Relaxed surfaces of Ag2GaAlTe4 (I-42m)

Miller indices refer to the conventional cell with roughly a = 6.2 Å, c = 12.8 Å. A slab's termination, or an adsorbate's site, needn't be the most stable one. Unless it was free, the lattice is the bulk crystal's, which may come from another functional.

A (001) slab (4 Ag, 2 Al, 2 Ga and 8 Te atoms), relaxed in r2SCAN:
16
Lattice="6.118 0 0 0 6.118 0 0 0 27.5308" pbc="T T F"
Ag 0 3.059 8.436
Te 4.328 1.272 8.911
Te 1.79 4.846 8.911
Ga 0 0 10.484
Al 3.059 3.059 10.469
Te 1.451 1.621 12.04
Te 4.667 4.497 12.04
Ag 3.059 0 13.55
Ag 0 3.059 13.981
Te 4.51 1.438 15.491
Te 1.608 4.68 15.491
Ga 3.059 3.059 17.047
Al 0 0 17.062
Te 1.269 1.787 18.62
Te 4.849 4.331 18.62
Ag 3.059 0 19.095

A (001) slab (4 Ag, 2 Al, 2 Ga and 8 Te atoms), relaxed in r2SCAN with the first 8 atoms held:
16
Lattice="6.118 0 0 0 6.118 0 0 0 25.7964" pbc="T T F"
Al 0 0 10.483
Ga 3.059 3.059 10.483
Te 1.526 1.526 12.031
Te 4.592 4.592 12.031
Ag 3.059 0 13.765
Ag 0 3.059 13.765
Te 4.585 1.533 15.5
Te 1.533 4.585 15.5
Ag 3.059 0 7.355
Ag 0 3.059 7.355
Te 4.613 1.505 8.853
Te 1.505 4.613 8.853
Ga 0 0 17.122
Al 3.059 3.059 17.105
Te 1.532 1.532 18.622
Te 4.586 4.586 18.622

A (102) slab (10 Ag, 5 Al, 5 Ga and 20 Te atoms), relaxed in r2SCAN:
40
Lattice="6.118 0 0 0 17.9482 0 0 0 23.4839" pbc="T T F"
Te 4.807 2.136 6.773
Te 4.819 11.121 6.752
Te 4.413 6.933 7.337
Te 4.419 15.909 7.324
Ga 5.773 0.114 7.936
Ag 5.581 4.482 7.883
Ag 5.575 13.469 7.891
Al 5.734 9.1 7.951
Ag 3.489 2.506 9.166
Ag 3.529 11.467 9.166
Te 1.707 0.218 9.531
Te 1.707 9.202 9.49
Te 1.611 4.654 9.58
Ga 3.034 6.876 9.584
Te 1.636 13.633 9.561
Al 3.058 15.855 9.574
Al 0.087 4.803 11.742
Te 4.643 6.96 11.73
Ag 0.042 9.291 11.713
Ga 0.124 13.777 11.742
Te 4.65 15.928 11.719
Ag 0.042 0.316 11.771
Te 4.643 2.647 11.754
Te 4.65 11.627 11.765
Ga 3.034 2.73 13.9
Te 1.611 4.953 13.904
Al 3.058 11.7 13.91
Te 1.636 13.922 13.923
Te 1.707 0.404 13.994
Te 1.707 9.388 13.953
Ag 3.489 7.101 14.318
Ag 3.529 16.087 14.318
Al 5.734 0.506 15.533
Ga 5.773 9.493 15.548
Ag 5.581 5.125 15.601
Ag 5.575 14.085 15.593
Te 4.413 2.673 16.147
Te 4.419 11.646 16.16
Te 4.807 7.47 16.711
Te 4.819 16.434 16.732

A (105) slab (10 Ag, 5 Al, 5 Ga and 20 Te atoms), relaxed in r2SCAN with the first 16 atoms held:
40
Lattice="6.118 0 0 -3.059 16.6446 0 0 0 27.8904" pbc="T T F"
Te 1.533 11.599 11.809
Ag 0 6.696 12.026
Te 1.526 1.798 12.241
Al 3.059 13.612 12.63
Te -1.533 8.782 13.018
Ag 3.059 3.885 13.233
Te 1.533 15.625 13.451
Ga 0 10.801 13.836
Te 1.533 5.977 14.222
Ag 0 1.074 14.44
Te -1.533 12.821 14.654
Al 3.059 7.99 15.043
Te 4.585 3.16 15.432
Ag 0 14.907 15.646
Te 1.533 10.003 15.864
Ga 0 5.179 16.25
Te 0.932 3.662 8.145
Ag 2.793 1.873 8.359
Te 4.612 0.338 9.373
Te 1.316 7.5 9.571
Ga 2.393 5.246 9.669
Al -0.177 2.452 10.267
Ag -0.249 12.798 10.401
Te -1.95 14.714 10.454
Te 4.515 4.607 11.034
Ag 2.597 9.093 11.237
Ga -0.059 16.363 11.445
Te 1.451 0.323 16.607
Te 4.428 7.069 17.104
Ag 3.386 11.836 17.099
Al 2.981 2.35 17.445
Ag -0.584 9.523 17.532
Te 1.576 13.997 17.706
Te 1.716 4.579 18.217
Ga 2.878 16.159 18.631
Al -0.56 13.528 19.157
Ag -0.101 3.043 19.252
Te -1.443 11.181 19.448
Te 4.153 1.266 19.575
Te -1.751 15.301 20.57

A (103) slab (12 Ag, 6 Al, 6 Ga and 24 Te atoms), relaxed in r2SCAN with the first 18 atoms held:
48
Lattice="11.691 0 0 3.2016 11.8098 0 0 0 25.0793" pbc="T T F"
Ag 1.528 2.755 10.76
Ag 3.129 8.66 10.76
Te 4.105 3.637 11.278
Te 5.706 9.542 11.278
Al 5.773 1.604 11.65
Al 7.374 7.509 11.65
Te 8.24 2.517 12.021
Te 9.84 8.421 12.021
Ag 10.018 0.454 12.54
Ag 11.619 6.358 12.54
Te 0.9 1.345 13.062
Te 2.5 7.249 13.062
Ga 4.172 5.208 13.43
Ga 5.773 11.113 13.43
Te 5.046 0.221 13.797
Te 6.646 6.125 13.797
Ag 8.417 4.057 14.32
Ag 10.018 9.962 14.32
Te 9.245 2.855 7.612
Te 10.592 8.412 7.704
Te 1.357 1.478 8.135
Ag 7.096 1.507 8.127
Te 3.005 7.23 8.28
Al 10.669 0.967 8.734
Al 12.277 6.822 8.792
Te 7.416 6.215 9.373
Ag 5.934 11.52 9.487
Te 8.739 11.805 9.544
Ag 4.751 5.656 9.566
Ga 10.519 9.824 9.856
Ga 8.893 4.14 9.96
Te 13.047 10.791 10.196
Te 11.465 4.837 10.284
Te 10.981 4.996 14.825
Te 12.647 10.836 14.821
Al 1.104 3.052 15.136
Al 2.68 8.786 15.221
Ag 5.423 2.253 15.543
Te 5.203 9.608 15.547
Ag 7.514 7.958 15.566
Te 3.432 4.103 15.707
Ga 9.591 1.179 16.275
Ga 11.423 7.059 16.379
Te 7.731 2.763 16.792
Te 9.621 8.723 16.921
Ag 4.523 11.698 16.93
Te 11.771 2.109 17.432
Te 13.703 7.596 17.402
